Relaxed surfaces of Y2CSe (P63/mmc)

Miller indices refer to the conventional cell with roughly a = 3.7 Å, c = 13.4 Å. A slab's termination, or an adsorbate's site, needn't be the most stable one. Unless it was free, the lattice is the bulk crystal's, which may come from another functional.

A (10-10) slab (8 C, 8 Se and 16 Y atoms), relaxed in r2SCAN+rVV10:
32
Lattice="3.7543 0 0 0 13.2127 0 0 0 29.389" pbc="T T F"
Se 1.877 9.91 7.645
Y 0 8.049 8.884
Y 0 11.77 8.884
C 1.877 6.83 10.016
C 1.877 12.989 10.016
Y 0 1.172 10.902
Y 0 5.435 10.902
Se 0 9.91 11.013
Se 1.877 3.303 11.648
Y 1.877 7.988 12.073
Y 1.877 11.831 12.073
C 0 6.611 13.108
C 0 13.208 13.108
Y 1.877 1.31 14.111
Y 1.877 5.296 14.111
Se 1.877 9.91 14.313
Se 0 3.303 15.076
Y 0 7.916 15.279
Y 0 11.903 15.279
C 1.877 0.004 16.281
C 1.877 6.602 16.281
Y 0 1.381 17.316
Y 0 5.225 17.316
Se 0 9.91 17.741
Se 1.877 3.303 18.376
Y 1.877 7.778 18.487
Y 1.877 12.041 18.487
C 0 0.223 19.373
C 0 6.383 19.373
Y 1.877 1.443 20.505
Y 1.877 5.163 20.505
Se 0 3.303 21.744

A (10-12) slab (8 C, 8 Se and 16 Y atoms), relaxed in r2SCAN+rVV10:
32
Lattice="3.7543 0 0 0 14.7261 0 0 0 27.1686" pbc="T T F"
Y 0 9.613 7.906
Se 0 6.938 8.47
Y 1.877 4.631 8.993
C 1.877 10.158 9.18
C 0 3.159 9.451
Se 0 13.96 9.587
Y 1.877 1.369 9.675
Y 1.877 8.203 10.602
Y 0 11.241 10.674
Se 1.877 5.547 11.663
Y 0 3.28 11.814
C 0 8.969 12.11
C 1.877 1.611 12.167
Se 1.877 12.385 12.538
Y 0 14.692 12.475
Y 0 6.836 13.532
Y 1.877 9.695 13.636
Se 0 4.146 14.63
Y 1.877 1.839 14.693
C 0 0.194 15.002
C 1.877 7.563 15.059
Y 1.877 13.252 15.354
Se 0 10.984 15.506
Y 1.877 5.291 16.494
Y 0 8.328 16.566
Y 0 0.436 17.493
Se 1.877 2.571 17.582
C 1.877 13.372 17.718
C 0 6.373 17.989
Y 0 11.9 18.175
Se 1.877 9.593 18.698
Y 1.877 6.918 19.263

A (20-21) slab (14 C, 14 Se and 28 Y atoms), relaxed in r2SCAN+rVV10 with the first 25 atoms held:
56
Lattice="3.7543 0 0 1.8771 26.6246 0 0 0 28.7734" pbc="T T F"
Y 1.877 20.326 12.008
C 3.754 12.32 12.115
Y 1.877 4.313 12.222
Y 1.877 24.248 12.49
Se 1.877 8.909 12.787
C 3.754 18.877 12.921
Se 3.754 2.22 13.056
Y 1.877 13.505 13.353
Y 3.754 6.816 13.621
C 3.754 25.433 13.728
Y 1.877 17.427 13.835
Y 3.754 10.737 14.104
Se 1.877 22.023 14.401
C 1.877 5.366 14.535
Se 3.754 15.333 14.669
Y 1.877 26.619 14.966
Y 3.754 19.929 15.235
C 1.877 11.923 15.342
Y 3.754 3.916 15.449
Y 3.754 23.851 15.717
Se 3.754 8.512 16.014
C 1.877 18.48 16.148
Se 1.877 1.823 16.283
Y 3.754 13.108 16.58
Y 1.877 6.419 16.848
Y 3.754 11.531 7.908
Se 1.877 22.843 7.88
Y 3.754 20.842 8.872
C 1.877 12.446 8.975
Se 3.754 9.18 9.353
Y 3.754 24.57 9.353
C 1.877 19.429 9.83
Y 3.754 13.791 10.22
Y 1.877 7.156 10.521
Y 3.754 17.98 10.579
C 1.877 25.667 10.612
Y 1.877 11.022 10.915
Se 1.877 15.733 11.135
Se 3.754 22.417 11.193
C 3.754 5.877 11.427
Y 1.877 0.261 11.76
C 1.877 25.242 16.82
Y 3.754 17.04 17.032
Y 1.877 10.445 17.349
C 3.754 4.927 17.572
Se 3.754 21.521 17.716
Se 1.877 14.92 17.832
Y 3.754 26.256 18.079
C 3.754 11.663 18.414
Y 1.877 19.523 18.434
Y 1.877 3.477 18.56
C 3.754 17.889 19.222
Se 3.754 1.485 19.515
Y 1.877 12.816 19.715
Y 1.877 16.576 20.145
Se 3.754 14.486 21.133

A (10-11) slab (8 C, 8 Se and 16 Y atoms), relaxed in r2SCAN+rVV10 with the first 15 atoms held:
32
Lattice="3.7543 0 0 1.8771 13.6068 0 0 0 29.035" pbc="T T F"
Se 3.754 1.136 11.914
C 3.754 11.276 12.177
Se 1.877 7.81 12.44
Y 3.754 5.632 13.02
Y 1.877 12.306 13.546
C 1.877 4.084 13.755
Y 3.754 9.469 13.964
Y 3.754 2.536 14.49
Se 1.877 0.359 15.071
C 1.877 10.499 15.334
Se 3.754 7.033 15.597
Y 1.877 4.855 16.177
Y 3.754 11.529 16.703
C 3.754 3.307 16.912
Y 1.877 8.692 17.121
Y 3.754 11.062 7.947
Se 3.754 8.521 9.046
C 1.877 11.844 9.123
Y 1.877 6.373 9.99
Y 3.754 12.981 10.535
C 3.754 4.973 10.742
Y 1.877 10.143 10.857
Y 1.877 3.388 11.42
Y 1.877 1.754 17.619
Se 1.877 13.187 18.159
C 3.754 9.916 18.341
Se 1.877 6.142 18.8
Y 3.754 4.063 19.315
Y 1.877 10.798 19.729
C 1.877 2.369 19.886
Y 3.754 0.906 20.654
Se 3.754 12.369 21.372
